Computed properties of Tl2TeO2F4 (I4/m)

Tl2TeO2F4 was derived from Rb2TeO2F4 (I4/m; itself a constructed crystal) by replacing Rb by Tl.

How was it computed?
We optimised the atoms and lattice with plane-wave r2SCAN in VASP, keeping the symmetry. For comparison we relaxed it with the hybrid HSE06 (VASP).

Computing times, on virtual CPUs of a shared Intel Xeon server
Method | k-points | One run
r2SCAN (VASP) | 6×6×6 | 3.3 min on 4 CPUs
mBJ (VASP) | 6×6×6 | 8.3 min on 1 CPU
HSE06 (VASP) | 2×2×2 | 7.8 min on 1 CPU
DD-r2SCANH (VASP) | 3×3×3 | 6.2 min on 8 CPUs
RPA@r2SCAN (VASP) | n/a | 2.8 h on 16 CPUs
One run is the wall time to compute the 9-atom cell from scratch, at fixed geometry with those k-points, plus any analysis of its bands, orbitals and charges, which differs between methods. One run of DD-r2SCANH (VASP) leaves out the run for its permittivity. Semilocal runs correct the energies, forces and stresses of HSE06 (VASP) for a coarse k-mesh, and a single run's time leaves them out. The RPA's time for a cell covers about twenty starts of its program, on the primitive cell and several k-meshes, which count as one run.

A machine-learned potential finds that this structure, once disturbed, distorts and gains at least 7 meV per atom. Spin-orbit coupling is left out of the properties listed below, though the crystal holds Te and Tl. The HSE06 k-mesh is coarse, which can put its gap about 0.1 eV off.

What does the calculation predict?
Property | Method and value
Band gap (eV) | r2SCAN gives 3.21, HSE06 gives 4.34
Formation energy (eV/atom) | r2SCAN gives −1.757, HSE06 gives −1.641
Volume per atom (Å³) | r2SCAN gives 18.40, HSE06 gives 19.56
Harmonic-mean electron mass (m_e) | r2SCAN gives 0.899

In r2SCAN the gap is direct; the valence edge is mainly O p and Tl s. mBJ in the program VASP disagrees on the harmonic-mean electron mass, giving 1.454 m_e. The hybrid DD-r2SCANH in the program VASP disagrees on the band gap, giving 5.63 eV.

What is known of its stability?
At 0 K, r2SCAN finds almost no stiffness against one strain. The RPA's numerical error is about 5 meV per atom in a crystal with a clear gap and 15 in one without, or at times three times that, so it doesn't resolve smaller differences. In RPA@r2SCAN (VASP), at the r2SCAN geometry, this crystal's formation energy from the elements is −1.680 eV/atom.

Where are the atoms?
The crystal is tetragonal (I4/m). Its primitive cell in JSON:
{"lattice_angstrom": [[-2.8455, 5.1134, -2.8455], [2.8455, 5.1134, 2.8455], [2.8455, -5.1134, -2.8455]], "species": ["O", "O", "F", "F", "F", "F", "Tl", "Tl", "Te"], "fractional": [[0.1783, 0.1783, 0.0], [0.8217, 0.8217, 0.0], [0.2856, 0.1829, 0.4684], [0.7144, 0.8171, 0.5316], [0.1829, 0.7144, 0.8973], [0.8171, 0.2856, 0.1027], [0.75, 0.25, 0.5], [0.25, 0.75, 0.5], [0.0, 0.0, 0.0]]}